Relaxed structures: Y3InP4

One point defect at a time was put into Y3InP4: P vacancy (next to 2 In and 4 Y); P vacancy (next to 6 Y); Y-on-In antisite. The perfect cell has 32 atoms. Its lattice was held, and the atoms relaxed.

A neutral P vacancy (next to 2 In and 4 Y) in Y3InP4 (Pm-3m), 32-atom cell, relaxed in r2SCAN (VASP):
{"group": "I4/mmm", "cell": {"a": 11.331, "c": 11.331}, "sites": [["In", "4d", 0, 0.5, 0.25], ["In", "4e", 0, 0, 0.2485], ["P", "2b", 0, 0, 0.5], ["P", "4c", 0, 0.5, 0], ["P", "8h", 0.2482, 0.2482, 0], ["P", "16n", 0, 0.2496, 0.2479], ["Y", "8f", 0.25, 0.25, 0.25], ["Y", "8i", 0, 0.2602, 0], ["Y", "8j", 0, 0.2479, 0.5]]}

A neutral P vacancy (next to 2 In and 4 Y) in Y3InP4 (Pm-3m), 32-atom cell, relaxed in PBEsol (GPAW):
{"group": "I4/mmm", "cell": {"a": 11.191, "c": 11.191}, "sites": [["In", "4d", 0, 0.5, 0.25], ["In", "4e", 0, 0, 0.2522], ["P", "2b", 0, 0, 0.5], ["P", "4c", 0, 0.5, 0], ["P", "8h", 0.2485, 0.2485, 0], ["P", "16n", 0, 0.2485, 0.2478], ["Y", "8f", 0.25, 0.25, 0.25], ["Y", "8i", 0, 0.26, 0], ["Y", "8j", 0, 0.248, 0.5]]}

A neutral P vacancy (next to 6 Y) in Y3InP4 (Pm-3m), 32-atom cell, relaxed in r2SCAN (VASP):
{"group": "Im-3m", "cell": {"a": 11.331}, "sites": [["In", "8c", 0.25, 0.25, 0.25], ["P", "6b", 0, 0, 0.5], ["P", "24h", 0, 0.2483, 0.2483], ["Y", "12d", 0, 0.25, 0.5], ["Y", "12e", 0, 0, 0.2553]]}

A neutral P vacancy (next to 6 Y) in Y3InP4 (Pm-3m), 32-atom cell, relaxed in PBEsol (GPAW):
{"group": "Im-3m", "cell": {"a": 11.191}, "sites": [["In", "8c", 0.25, 0.25, 0.25], ["P", "6b", 0, 0, 0.5], ["P", "24h", 0, 0.2483, 0.2483], ["Y", "12d", 0, 0.25, 0.5], ["Y", "12e", 0, 0, 0.2563]]}

A neutral Y-on-In antisite in Y3InP4 (Pm-3m), 32-atom cell, relaxed in r2SCAN (VASP):
{"group": "Im-3m", "cell": {"a": 11.331}, "sites": [["In", "6b", 0, 0, 0.5], ["P", "8c", 0.25, 0.25, 0.25], ["P", "12d", 0, 0.25, 0.5], ["P", "12e", 0, 0, 0.2509], ["Y", "2a", 0, 0, 0], ["Y", "24h", 0, 0.2505, 0.2505]]}

A neutral Y-on-In antisite in Y3InP4 (Pm-3m), 32-atom cell, relaxed in PBEsol (GPAW):
{"group": "Im-3m", "cell": {"a": 11.191}, "sites": [["In", "6b", 0, 0, 0.5], ["P", "8c", 0.25, 0.25, 0.25], ["P", "12d", 0, 0.25, 0.5], ["P", "12e", 0, 0, 0.2504], ["Y", "2a", 0, 0, 0], ["Y", "24h", 0, 0.2504, 0.2504]]}
